Relaxed structures from a DFT study of an adlayer of BH on Ru(0001)

They can include metastable forms and reference structures, such as a clean host or a free molecule. Learned potentials proposed many of the starting structures, and made any amorphous part.

A slab (B12H12Ru64), relaxed in rev-vdW-DF2 with the first 32 atoms held:
88
Lattice="10.8425 0 0 -5.4212 9.3898 0 0 0 22.5" pbc="T T F"
Ru 0 1.565 6
Ru 2.711 1.565 6
Ru 5.421 1.565 6
Ru 8.132 1.565 6
Ru -1.355 3.912 6
Ru 1.355 3.912 6
Ru 4.066 3.912 6
Ru 6.777 3.912 6
Ru -2.711 6.26 6
Ru 0 6.26 6
Ru 2.711 6.26 6
Ru 5.421 6.26 6
Ru -4.066 8.607 6
Ru -1.355 8.607 6
Ru 1.355 8.607 6
Ru 4.066 8.607 6
Ru 1.355 0.783 8.138
Ru 4.066 0.783 8.138
Ru 6.777 0.783 8.138
Ru 9.487 0.783 8.138
Ru 0 3.13 8.138
Ru 2.711 3.13 8.138
Ru 5.421 3.13 8.138
Ru 8.132 3.13 8.138
Ru -1.355 5.477 8.138
Ru 1.355 5.477 8.138
Ru 4.066 5.477 8.138
Ru 6.777 5.477 8.138
Ru -2.711 7.825 8.138
Ru 0 7.825 8.138
Ru 2.711 7.825 8.138
Ru 5.421 7.825 8.138
Ru 8.154 1.571 10.243
Ru 4.06 3.907 10.249
Ru 2.709 6.248 10.248
Ru -2.711 6.252 10.245
Ru -4.066 8.602 10.245
Ru -1.354 8.6 10.243
Ru 5.437 1.543 10.265
Ru -0.008 1.562 10.263
Ru 2.716 1.567 10.26
Ru -1.356 3.899 10.262
Ru 1.377 3.917 10.293
Ru 6.778 3.915 10.267
Ru 0.007 6.254 10.263
Ru 5.425 6.256 10.297
Ru 1.349 8.623 10.264
Ru 4.075 8.598 10.269
Ru 1.371 0.756 12.327
Ru 4.06 0.795 12.347
Ru 5.446 3.111 12.347
Ru -1.369 5.502 12.328
Ru -2.817 7.76 12.341
Ru 2.708 7.849 12.348
Ru 2.697 3.086 12.381
Ru 0.049 3.159 12.438
Ru 1.316 5.483 12.381
Ru 6.736 5.458 12.379
Ru 0.013 7.807 12.354
Ru 5.386 7.794 12.38
Ru 6.7 0.735 12.509
Ru 9.495 0.729 12.464
Ru 8.094 3.163 12.463
Ru 4.104 5.497 12.5
B -1.478 8.529 13.675
B 0.117 1.526 13.824
B 8.131 1.56 13.817
B 4.087 3.746 13.799
B -1.33 4.03 13.828
B 2.582 6.35 13.802
B 5.506 4.628 14.002
B 4.048 7.149 14.001
B -0.063 9.367 14.044
H 1.241 0.875 14.109
H -1.342 5.329 14.112
H 7.003 0.912 14.189
H -2.496 7.949 14.207
H 3.044 3.218 14.299
H 1.602 5.713 14.302
B 9.538 1.334 14.805
B -0.402 2.896 14.777
B 8.637 2.893 14.807
H 6.055 4.959 15.02
H 4.614 7.458 15.017
H 5.557 0.099 15.227
H 9.539 0.53 15.693
H 0.309 3.304 15.654
H 7.94 3.29 15.696

A slab (B12H12Ru64), relaxed in rev-vdW-DF2 with the first 32 atoms held:
88
Lattice="10.8425 0 0 -5.4212 9.3898 0 0 0 22.5" pbc="T T F"
Ru 0 1.565 6
Ru 2.711 1.565 6
Ru 5.421 1.565 6
Ru 8.132 1.565 6
Ru -1.355 3.912 6
Ru 1.355 3.912 6
Ru 4.066 3.912 6
Ru 6.777 3.912 6
Ru -2.711 6.26 6
Ru 0 6.26 6
Ru 2.711 6.26 6
Ru 5.421 6.26 6
Ru -4.066 8.607 6
Ru -1.355 8.607 6
Ru 1.355 8.607 6
Ru 4.066 8.607 6
Ru 1.355 0.783 8.138
Ru 4.066 0.783 8.138
Ru 6.777 0.783 8.138
Ru 9.487 0.783 8.138
Ru 0 3.13 8.138
Ru 2.711 3.13 8.138
Ru 5.421 3.13 8.138
Ru 8.132 3.13 8.138
Ru -1.355 5.477 8.138
Ru 1.355 5.477 8.138
Ru 4.066 5.477 8.138
Ru 6.777 5.477 8.138
Ru -2.711 7.825 8.138
Ru 0 7.825 8.138
Ru 2.711 7.825 8.138
Ru 5.421 7.825 8.138
Ru 5.424 1.555 10.239
Ru -2.713 6.245 10.215
Ru 2.71 6.256 10.243
Ru -4.054 8.604 10.241
Ru 1.352 8.605 10.241
Ru 4.09 8.605 10.247
Ru 2.716 1.544 10.291
Ru -0.012 1.565 10.273
Ru 8.156 1.571 10.261
Ru -1.349 3.888 10.263
Ru 1.374 3.912 10.298
Ru 4.06 3.903 10.253
Ru 6.779 3.924 10.261
Ru 0.002 6.268 10.263
Ru 5.436 6.253 10.3
Ru -1.338 8.614 10.26
Ru 6.741 0.755 12.34
Ru 5.437 3.107 12.346
Ru -1.372 5.518 12.329
Ru 2.718 7.853 12.341
Ru 1.377 0.749 12.442
Ru 4.087 0.803 12.374
Ru 2.691 3.08 12.39
Ru 0.03 3.176 12.446
Ru 1.301 5.49 12.377
Ru 6.743 5.464 12.383
Ru -2.718 7.779 12.36
Ru 0 7.823 12.365
Ru 5.367 7.796 12.42
Ru 9.474 0.737 12.475
Ru 8.077 3.153 12.457
Ru 4.103 5.499 12.501
B 8.024 1.519 13.837
B 0.049 1.58 13.824
B 4.08 3.735 13.802
B -1.387 4.042 13.829
B 2.562 6.353 13.768
B -1.42 8.577 13.794
B -3.979 8.314 13.885
B 5.499 4.628 13.997
B 4.057 7.151 14.028
H 6.904 0.863 14.125
H -1.403 5.335 14.12
H 1.248 1.003 14.159
H 3.029 3.236 14.315
H 1.585 5.715 14.287
B 9.47 1.338 14.8
B -0.485 2.911 14.797
B 8.556 2.888 14.785
H 6.043 4.954 15.02
H -1.272 8.7 14.984
H -4.053 8.353 15.08
H 4.383 7.327 15.171
H 9.491 0.535 15.689
H 0.209 3.317 15.687
H 7.852 3.294 15.666

A slab (B12H12Ru64), relaxed in rev-vdW-DF2 with the first 32 atoms held:
88
Lattice="10.8425 0 0 -5.4212 9.3898 0 0 0 22.5" pbc="T T F"
Ru 0 1.565 6
Ru 2.711 1.565 6
Ru 5.421 1.565 6
Ru 8.132 1.565 6
Ru -1.355 3.912 6
Ru 1.355 3.912 6
Ru 4.066 3.912 6
Ru 6.777 3.912 6
Ru -2.711 6.26 6
Ru 0 6.26 6
Ru 2.711 6.26 6
Ru 5.421 6.26 6
Ru -4.066 8.607 6
Ru -1.355 8.607 6
Ru 1.355 8.607 6
Ru 4.066 8.607 6
Ru 1.355 0.783 8.138
Ru 4.066 0.783 8.138
Ru 6.777 0.783 8.138
Ru 9.487 0.783 8.138
Ru 0 3.13 8.138
Ru 2.711 3.13 8.138
Ru 5.421 3.13 8.138
Ru 8.132 3.13 8.138
Ru -1.355 5.477 8.138
Ru 1.355 5.477 8.138
Ru 4.066 5.477 8.138
Ru 6.777 5.477 8.138
Ru -2.711 7.825 8.138
Ru 0 7.825 8.138
Ru 2.711 7.825 8.138
Ru 5.421 7.825 8.138
Ru 2.718 1.579 10.233
Ru 5.429 1.558 10.248
Ru -2.703 6.268 10.234
Ru -4.042 8.593 10.236
Ru -1.348 8.583 10.243
Ru -0.013 1.566 10.263
Ru 8.152 1.572 10.272
Ru -1.355 3.888 10.265
Ru 1.379 3.923 10.263
Ru 4.05 3.897 10.271
Ru 6.78 3.913 10.267
Ru 0.007 6.264 10.264
Ru 2.704 6.252 10.263
Ru 5.435 6.254 10.286
Ru 1.34 8.62 10.26
Ru 4.082 8.597 10.255
Ru 1.397 0.758 12.326
Ru -1.364 5.519 12.343
Ru 4.043 0.763 12.353
Ru 6.751 0.758 12.443
Ru 2.692 3.101 12.373
Ru 5.401 3.129 12.442
Ru 0.063 3.167 12.438
Ru 1.322 5.479 12.372
Ru 6.75 5.479 12.375
Ru -2.774 7.786 12.369
Ru 0.033 7.799 12.379
Ru 2.691 7.811 12.356
Ru 5.434 7.786 12.374
Ru 9.512 0.721 12.453
Ru 8.101 3.15 12.471
Ru 4.074 5.492 12.541
B 0.141 1.527 13.819
B 8.138 1.51 13.823
B -1.332 4.027 13.828
B -1.364 8.634 13.78
B 5.172 1.526 13.9
B 4.013 3.818 13.933
B 2.55 6.343 13.914
B 5.542 4.702 13.976
B 4.058 7.197 13.951
H 1.255 0.865 14.111
H -1.355 5.325 14.125
H 7.058 0.721 14.15
B 9.559 1.32 14.796
B -0.399 2.891 14.773
B 8.637 2.867 14.795
H 1.944 5.954 14.886
H 3.441 3.527 14.955
H 4.611 7.503 14.977
H -1.366 8.394 14.961
H 5.228 1.534 15.096
H 6.011 4.961 15.053
H 9.573 0.516 15.684
H 0.306 3.3 15.652
H 7.937 3.259 15.685

A slab (B16H16Ru64), relaxed in rev-vdW-DF2 with the first 32 atoms held:
96
Lattice="10.8425 0 0 -5.4212 9.3898 0 0 0 22.5" pbc="T T F"
Ru 0 1.565 6
Ru 2.711 1.565 6
Ru 5.421 1.565 6
Ru 8.132 1.565 6
Ru -1.355 3.912 6
Ru 1.355 3.912 6
Ru 4.066 3.912 6
Ru 6.777 3.912 6
Ru -2.711 6.26 6
Ru 0 6.26 6
Ru 2.711 6.26 6
Ru 5.421 6.26 6
Ru -4.066 8.607 6
Ru -1.355 8.607 6
Ru 1.355 8.607 6
Ru 4.066 8.607 6
Ru 1.355 0.783 8.138
Ru 4.066 0.783 8.138
Ru 6.777 0.783 8.138
Ru 9.487 0.783 8.138
Ru 0 3.13 8.138
Ru 2.711 3.13 8.138
Ru 5.421 3.13 8.138
Ru 8.132 3.13 8.138
Ru -1.355 5.477 8.138
Ru 1.355 5.477 8.138
Ru 4.066 5.477 8.138
Ru 6.777 5.477 8.138
Ru -2.711 7.825 8.138
Ru 0 7.825 8.138
Ru 2.711 7.825 8.138
Ru 5.421 7.825 8.138
Ru 0.004 1.562 10.236
Ru 2.715 1.562 10.235
Ru 5.425 1.562 10.235
Ru 8.136 1.562 10.235
Ru -1.351 3.909 10.236
Ru 1.36 3.91 10.235
Ru 4.07 3.91 10.235
Ru 6.78 3.91 10.236
Ru -2.707 6.257 10.235
Ru 0.004 6.257 10.235
Ru 2.715 6.257 10.235
Ru 5.425 6.257 10.236
Ru -4.062 8.604 10.235
Ru -1.351 8.604 10.235
Ru 1.359 8.604 10.235
Ru 4.07 8.604 10.236
Ru 1.355 0.782 12.441
Ru 4.065 0.782 12.441
Ru 6.776 0.782 12.441
Ru 9.486 0.782 12.441
Ru -0.001 3.129 12.44
Ru 2.71 3.129 12.44
Ru 5.42 3.129 12.441
Ru 8.131 3.129 12.441
Ru -1.356 5.477 12.441
Ru 1.355 5.476 12.44
Ru 4.065 5.477 12.441
Ru 6.776 5.477 12.441
Ru -2.711 7.824 12.441
Ru -0.001 7.824 12.441
Ru 2.71 7.824 12.441
Ru 5.421 7.824 12.441
B 0.007 1.56 13.951
B 2.716 1.561 13.951
B 5.427 1.56 13.951
B 8.139 1.56 13.951
B -1.349 3.908 13.951
B 1.361 3.907 13.952
B 4.072 3.908 13.951
B 6.783 3.908 13.951
B -2.705 6.255 13.952
B 0.006 6.254 13.951
B 2.717 6.255 13.951
B 5.427 6.255 13.951
B -4.06 8.602 13.952
B -1.349 8.603 13.951
B 1.361 8.602 13.951
B 4.072 8.603 13.951
H 0.003 1.563 15.146
H 2.713 1.563 15.146
H 5.424 1.561 15.146
H 8.136 1.562 15.146
H -1.351 3.909 15.146
H 1.358 3.909 15.147
H 4.068 3.909 15.146
H 6.78 3.909 15.146
H -2.708 6.256 15.147
H 0.003 6.256 15.146
H 2.714 6.257 15.146
H 5.424 6.256 15.146
H -4.063 8.604 15.147
H -1.352 8.604 15.146
H 1.358 8.604 15.146
H 4.069 8.605 15.146

A slab (B16H16Ru64), relaxed in rev-vdW-DF2 with the first 32 atoms held:
96
Lattice="10.8425 0 0 -5.4212 9.3898 0 0 0 22.5" pbc="T T F"
Ru 0 1.565 6
Ru 2.711 1.565 6
Ru 5.421 1.565 6
Ru 8.132 1.565 6
Ru -1.355 3.912 6
Ru 1.355 3.912 6
Ru 4.066 3.912 6
Ru 6.777 3.912 6
Ru -2.711 6.26 6
Ru 0 6.26 6
Ru 2.711 6.26 6
Ru 5.421 6.26 6
Ru -4.066 8.607 6
Ru -1.355 8.607 6
Ru 1.355 8.607 6
Ru 4.066 8.607 6
Ru 1.355 0.783 8.138
Ru 4.066 0.783 8.138
Ru 6.777 0.783 8.138
Ru 9.487 0.783 8.138
Ru 0 3.13 8.138
Ru 2.711 3.13 8.138
Ru 5.421 3.13 8.138
Ru 8.132 3.13 8.138
Ru -1.355 5.477 8.138
Ru 1.355 5.477 8.138
Ru 4.066 5.477 8.138
Ru 6.777 5.477 8.138
Ru -2.711 7.825 8.138
Ru 0 7.825 8.138
Ru 2.711 7.825 8.138
Ru 5.421 7.825 8.138
Ru 0.004 1.578 10.243
Ru 2.713 1.558 10.23
Ru 5.424 1.565 10.236
Ru 8.134 1.561 10.222
Ru -1.338 3.903 10.243
Ru 1.356 3.909 10.234
Ru 4.08 3.909 10.248
Ru 6.778 3.912 10.235
Ru -2.708 6.255 10.234
Ru -0.002 6.257 10.23
Ru -4.066 8.604 10.234
Ru -1.355 8.603 10.229
Ru 1.361 8.603 10.235
Ru 4.07 8.602 10.234
Ru 5.406 6.247 10.255
Ru 2.72 6.267 10.25
Ru 1.351 0.79 12.441
Ru 4.065 0.776 12.428
Ru 6.776 0.782 12.426
Ru 9.486 0.788 12.431
Ru -0.006 3.13 12.437
Ru 2.728 3.134 12.412
Ru 5.429 3.122 12.446
Ru 8.135 3.128 12.431
Ru -1.352 5.472 12.438
Ru 1.363 5.489 12.413
Ru 6.775 5.48 12.436
Ru -2.714 7.825 12.433
Ru -0.008 7.829 12.429
Ru 2.705 7.837 12.448
Ru 5.422 7.825 12.438
Ru 4.043 5.465 12.565
B 2.703 1.531 13.93
B 5.424 1.526 13.942
B -0.008 1.55 13.937
B 8.127 1.555 13.941
B -1.368 3.906 13.937
B 6.845 3.921 13.942
B -2.713 6.256 13.946
B -0.027 6.256 13.93
B -4.065 8.599 13.947
B -1.356 8.602 13.945
B 1.327 8.618 13.944
B 4.112 8.653 13.943
B 4.144 3.787 13.998
B 2.335 4.475 14.042
B 5.482 6.29 13.97
B 2.643 6.384 13.999
H 5.435 1.52 15.136
H -0.002 1.614 15.132
H 2.704 1.593 15.124
H 8.12 1.556 15.136
H -1.314 3.886 15.132
H 6.81 3.919 15.136
H 0.02 6.234 15.124
H -2.699 6.26 15.141
H -4.059 8.614 15.142
H -1.364 8.601 15.14
H 1.323 8.638 15.138
H 4.09 8.631 15.137
H 4.295 3.707 15.182
H 2 4.282 15.176
H 5.469 6.284 15.166
H 2.648 6.559 15.183

A slab (B16H16Ru64), relaxed in rev-vdW-DF2 with the first 32 atoms held:
96
Lattice="10.8425 0 0 -5.4212 9.3898 0 0 0 22.5" pbc="T T F"
Ru 0 1.565 6
Ru 2.711 1.565 6
Ru 5.421 1.565 6
Ru 8.132 1.565 6
Ru -1.355 3.912 6
Ru 1.355 3.912 6
Ru 4.066 3.912 6
Ru 6.777 3.912 6
Ru -2.711 6.26 6
Ru 0 6.26 6
Ru 2.711 6.26 6
Ru 5.421 6.26 6
Ru -4.066 8.607 6
Ru -1.355 8.607 6
Ru 1.355 8.607 6
Ru 4.066 8.607 6
Ru 1.355 0.783 8.138
Ru 4.066 0.783 8.138
Ru 6.777 0.783 8.138
Ru 9.487 0.783 8.138
Ru 0 3.13 8.138
Ru 2.711 3.13 8.138
Ru 5.421 3.13 8.138
Ru 8.132 3.13 8.138
Ru -1.355 5.477 8.138
Ru 1.355 5.477 8.138
Ru 4.066 5.477 8.138
Ru 6.777 5.477 8.138
Ru -2.711 7.825 8.138
Ru 0 7.825 8.138
Ru 2.711 7.825 8.138
Ru 5.421 7.825 8.138
Ru 5.432 1.56 10.234
Ru 8.137 1.561 10.221
Ru -1.354 3.918 10.247
Ru 6.777 3.909 10.235
Ru 0.004 6.246 10.241
Ru -2.707 6.255 10.236
Ru 2.711 6.256 10.232
Ru 5.421 6.254 10.229
Ru -4.068 8.606 10.233
Ru -1.354 8.604 10.224
Ru 1.361 8.614 10.222
Ru 4.074 8.602 10.212
Ru 0.012 1.559 10.256
Ru 2.718 1.567 10.254
Ru 1.355 3.911 10.265
Ru 4.051 3.9 10.256
Ru 1.387 0.795 12.442
Ru 4.084 0.772 12.431
Ru 6.772 0.779 12.399
Ru 9.467 0.805 12.361
Ru 5.43 3.129 12.439
Ru 8.141 3.128 12.429
Ru -1.368 5.488 12.448
Ru 1.356 5.498 12.447
Ru 4.067 5.49 12.433
Ru 6.766 5.488 12.43
Ru -2.715 7.825 12.42
Ru 0.003 7.832 12.416
Ru 2.713 7.85 12.43
Ru 5.416 7.845 12.433
Ru -0.023 3.104 12.556
Ru 2.697 3.124 12.595
B 5.504 1.546 13.922
B 6.741 3.912 13.937
B -2.751 6.29 13.943
B 0.007 6.317 13.936
B 2.756 6.314 13.938
B 5.419 6.257 13.944
B -4.088 8.576 13.933
B -1.348 8.551 13.934
B 1.347 8.632 13.926
B 4.067 8.639 13.915
B 2.884 1.431 14.01
B 9.295 2.125 13.987
B -1.429 4.002 14
B 4.152 3.97 13.971
B 1.356 4.094 14.029
B 1.168 2.186 14.1
H 5.524 1.538 15.118
H 9.242 1.831 15.146
H 6.804 3.9 15.131
H -2.751 6.297 15.137
H -0.009 6.322 15.13
H 2.746 6.322 15.133
H 5.421 6.287 15.139
H -1.342 8.548 15.127
H -4.076 8.63 15.127
H 1.349 8.664 15.121
H 4.068 8.717 15.108
H 3.06 1.342 15.191
H 0.872 1.996 15.243
H 4.148 3.962 15.168
H -1.413 4.216 15.177
H 1.346 4.284 15.211

A slab (B16H16Ru64), relaxed in rev-vdW-DF2 with the first 32 atoms held:
96
Lattice="10.8425 0 0 -5.4212 9.3898 0 0 0 22.5" pbc="T T F"
Ru 0 1.565 6
Ru 2.711 1.565 6
Ru 5.421 1.565 6
Ru 8.132 1.565 6
Ru -1.355 3.912 6
Ru 1.355 3.912 6
Ru 4.066 3.912 6
Ru 6.777 3.912 6
Ru -2.711 6.26 6
Ru 0 6.26 6
Ru 2.711 6.26 6
Ru 5.421 6.26 6
Ru -4.066 8.607 6
Ru -1.355 8.607 6
Ru 1.355 8.607 6
Ru 4.066 8.607 6
Ru 1.355 0.783 8.138
Ru 4.066 0.783 8.138
Ru 6.777 0.783 8.138
Ru 9.487 0.783 8.138
Ru 0 3.13 8.138
Ru 2.711 3.13 8.138
Ru 5.421 3.13 8.138
Ru 8.132 3.13 8.138
Ru -1.355 5.477 8.138
Ru 1.355 5.477 8.138
Ru 4.066 5.477 8.138
Ru 6.777 5.477 8.138
Ru -2.711 7.825 8.138
Ru 0 7.825 8.138
Ru 2.711 7.825 8.138
Ru 5.421 7.825 8.138
Ru -0.003 1.56 10.229
Ru 8.137 1.56 10.188
Ru -1.354 3.906 10.23
Ru 4.066 3.909 10.243
Ru 6.792 3.903 10.225
Ru -2.7 6.261 10.238
Ru 2.711 6.255 10.242
Ru 5.428 6.258 10.22
Ru -4.055 8.606 10.238
Ru -1.359 8.601 10.248
Ru 4.07 8.619 10.224
Ru 2.716 1.573 10.254
Ru 5.421 1.555 10.272
Ru 1.379 3.924 10.282
Ru 0.011 6.254 10.254
Ru 1.355 8.605 10.272
Ru 1.332 0.779 12.425
Ru 6.81 0.803 12.353
Ru 9.456 0.785 12.378
Ru -0.02 3.117 12.434
Ru 5.417 3.139 12.435
Ru 8.12 3.102 12.378
Ru -1.371 5.46 12.426
Ru 4.09 5.491 12.418
Ru 6.784 5.472 12.416
Ru 2.719 7.816 12.435
Ru 5.419 7.835 12.416
Ru 4.067 0.788 12.527
Ru -2.726 7.817 12.451
Ru 0.005 7.827 12.521
Ru 2.728 3.125 12.584
Ru 1.359 5.496 12.588
B 5.545 0.079 13.92
B -0.084 1.55 13.913
B -1.405 3.834 13.914
B 6.859 3.851 13.907
B -2.738 6.203 13.937
B 5.508 6.303 13.921
B -4.126 8.6 13.936
B 4.064 8.698 13.908
B 2.523 1.493 14.011
B 1.268 3.857 13.995
B 4.176 4.096 13.984
B -0.152 6.131 14.011
B 2.923 6.253 13.985
B -1.455 8.542 13.998
B 4.273 2.255 14.083
B 1.382 7.273 14.077
H 6.109 0.395 14.933
H -0.125 1.518 15.107
H -1.455 3.823 15.108
H 6.823 3.831 15.104
H -2.75 6.211 15.13
H 5.502 6.304 15.115
H -4.126 8.595 15.13
H 4.026 8.683 15.104
H 2.37 1.376 15.193
H 4.569 2.087 15.23
H 1.27 3.86 15.193
H 4.193 4.292 15.163
H -0.33 6.06 15.193
H 3.1 6.174 15.164
H 1.385 7.611 15.224
H -1.567 8.478 15.195

A slab (B17H17Ru64), relaxed in rev-vdW-DF2 with the first 32 atoms held:
98
Lattice="10.8425 0 0 -5.4212 9.3898 0 0 0 22.5" pbc="T T F"
Ru 0 1.565 6
Ru 2.711 1.565 6
Ru 5.421 1.565 6
Ru 8.132 1.565 6
Ru -1.355 3.912 6
Ru 1.355 3.912 6
Ru 4.066 3.912 6
Ru 6.777 3.912 6
Ru -2.711 6.26 6
Ru 0 6.26 6
Ru 2.711 6.26 6
Ru 5.421 6.26 6
Ru -4.066 8.607 6
Ru -1.355 8.607 6
Ru 1.355 8.607 6
Ru 4.066 8.607 6
Ru 1.355 0.783 8.138
Ru 4.066 0.783 8.138
Ru 6.777 0.783 8.138
Ru 9.487 0.783 8.138
Ru 0 3.13 8.138
Ru 2.711 3.13 8.138
Ru 5.421 3.13 8.138
Ru 8.132 3.13 8.138
Ru -1.355 5.477 8.138
Ru 1.355 5.477 8.138
Ru 4.066 5.477 8.138
Ru 6.777 5.477 8.138
Ru -2.711 7.825 8.138
Ru 0 7.825 8.138
Ru 2.711 7.825 8.138
Ru 5.421 7.825 8.138
Ru 0.005 1.562 10.23
Ru 2.716 1.563 10.23
Ru 5.424 1.559 10.224
Ru 8.139 1.558 10.223
Ru -1.346 3.91 10.223
Ru 4.066 3.909 10.224
Ru 6.781 3.909 10.208
Ru -2.704 6.261 10.224
Ru 5.424 6.261 10.224
Ru -4.062 8.604 10.23
Ru 1.36 3.925 10.253
Ru 0.011 6.262 10.271
Ru 2.707 6.262 10.271
Ru -1.339 8.598 10.252
Ru 1.359 8.597 10.271
Ru 4.057 8.597 10.253
Ru 1.354 0.783 12.423
Ru 4.059 0.787 12.427
Ru 6.776 0.813 12.419
Ru 9.494 0.788 12.428
Ru -0.001 3.121 12.428
Ru 2.71 3.12 12.426
Ru 5.426 3.131 12.403
Ru 8.129 3.131 12.405
Ru -1.382 5.462 12.419
Ru 4.092 5.462 12.416
Ru 6.777 5.472 12.403
Ru -2.718 7.828 12.427
Ru 5.429 7.829 12.426
Ru 1.355 5.472 12.598
Ru -0.005 7.828 12.595
Ru 2.715 7.827 12.598
B 0.015 1.556 13.944
B 2.708 1.556 13.942
B 5.387 1.608 13.921
B 8.178 1.608 13.922
B -1.37 3.85 13.922
B 4.094 3.851 13.919
B 6.781 3.91 13.917
B -2.765 6.268 13.921
B 5.489 6.266 13.919
B -4.059 8.614 13.942
B 1.363 3.794 13.971
B -0.244 6.112 14.036
B 2.962 6.114 14.034
B -1.449 8.661 13.971
B 4.172 8.659 13.971
B 1.36 8.892 14.036
B 1.355 7.042 14.176
H 0.013 1.557 15.139
H 2.703 1.556 15.137
H 5.388 1.626 15.114
H 8.17 1.626 15.116
H -1.389 3.848 15.116
H 4.105 3.849 15.113
H 6.78 3.91 15.112
H -2.78 6.258 15.114
H 5.496 6.257 15.113
H -4.062 8.618 15.137
H 1.361 3.803 15.168
H -0.48 5.978 15.199
H 3.194 5.98 15.198
H -1.445 8.659 15.168
H 4.163 8.657 15.168
H 1.359 9.163 15.199
H 1.355 7.042 15.371

A slab (B17H17Ru64), relaxed in rev-vdW-DF2 with the first 32 atoms held:
98
Lattice="10.8425 0 0 -5.4212 9.3898 0 0 0 22.5" pbc="T T F"
Ru 0 1.565 6
Ru 2.711 1.565 6
Ru 5.421 1.565 6
Ru 8.132 1.565 6
Ru -1.355 3.912 6
Ru 1.355 3.912 6
Ru 4.066 3.912 6
Ru 6.777 3.912 6
Ru -2.711 6.26 6
Ru 0 6.26 6
Ru 2.711 6.26 6
Ru 5.421 6.26 6
Ru -4.066 8.607 6
Ru -1.355 8.607 6
Ru 1.355 8.607 6
Ru 4.066 8.607 6
Ru 1.355 0.783 8.138
Ru 4.066 0.783 8.138
Ru 6.777 0.783 8.138
Ru 9.487 0.783 8.138
Ru 0 3.13 8.138
Ru 2.711 3.13 8.138
Ru 5.421 3.13 8.138
Ru 8.132 3.13 8.138
Ru -1.355 5.477 8.138
Ru 1.355 5.477 8.138
Ru 4.066 5.477 8.138
Ru 6.777 5.477 8.138
Ru -2.711 7.825 8.138
Ru 0 7.825 8.138
Ru 2.711 7.825 8.138
Ru 5.421 7.825 8.138
Ru 0.004 1.562 10.229
Ru 2.712 1.562 10.226
Ru 5.426 1.55 10.229
Ru 8.139 1.56 10.226
Ru -1.343 3.915 10.23
Ru 1.352 3.914 10.228
Ru 4.068 3.907 10.213
Ru 6.784 3.907 10.212
Ru 2.715 6.26 10.249
Ru 5.425 6.263 10.222
Ru -2.707 6.262 10.25
Ru 0.003 6.262 10.273
Ru -4.048 8.597 10.252
Ru -1.359 8.603 10.258
Ru 1.364 8.605 10.259
Ru 4.055 8.596 10.252
Ru 1.348 0.794 12.424
Ru 4.058 0.803 12.43
Ru 6.782 0.805 12.431
Ru 9.492 0.793 12.424
Ru -0.001 3.144 12.431
Ru 2.707 3.132 12.409
Ru 5.422 3.127 12.398
Ru 8.135 3.131 12.412
Ru 1.392 5.489 12.449
Ru 4.082 5.46 12.402
Ru 6.761 5.461 12.404
Ru 5.42 7.832 12.426
Ru -1.393 5.489 12.453
Ru -0.002 7.824 12.547
Ru -2.713 7.82 12.585
Ru 2.712 7.819 12.586
B 0.005 1.551 13.94
B 2.672 1.615 13.928
B 5.427 1.604 13.922
B 8.184 1.614 13.931
B -1.329 3.89 13.929
B 1.347 3.885 13.927
B 4.081 3.855 13.913
B 6.776 3.853 13.915
B 5.428 6.264 13.905
B -2.901 6.097 13.999
B 2.905 6.098 13.996
B -4.159 8.668 13.97
B 4.17 8.667 13.97
B -1.377 8.812 14.024
B 1.387 8.809 14.025
B -1.249 6.927 14.082
B 1.244 6.921 14.077
H 0.001 1.591 15.134
H 2.673 1.614 15.122
H 5.422 1.637 15.115
H 8.175 1.613 15.125
H -1.345 3.935 15.124
H 1.355 3.932 15.122
H 4.1 3.855 15.107
H 6.748 3.853 15.108
H 5.423 6.254 15.098
H -3.094 6.003 15.175
H 3.095 6.005 15.173
H -1.026 6.759 15.242
H 1.024 6.755 15.239
H -4.132 8.664 15.165
H 4.137 8.664 15.165
H -1.37 9.021 15.202
H 1.376 9.018 15.202
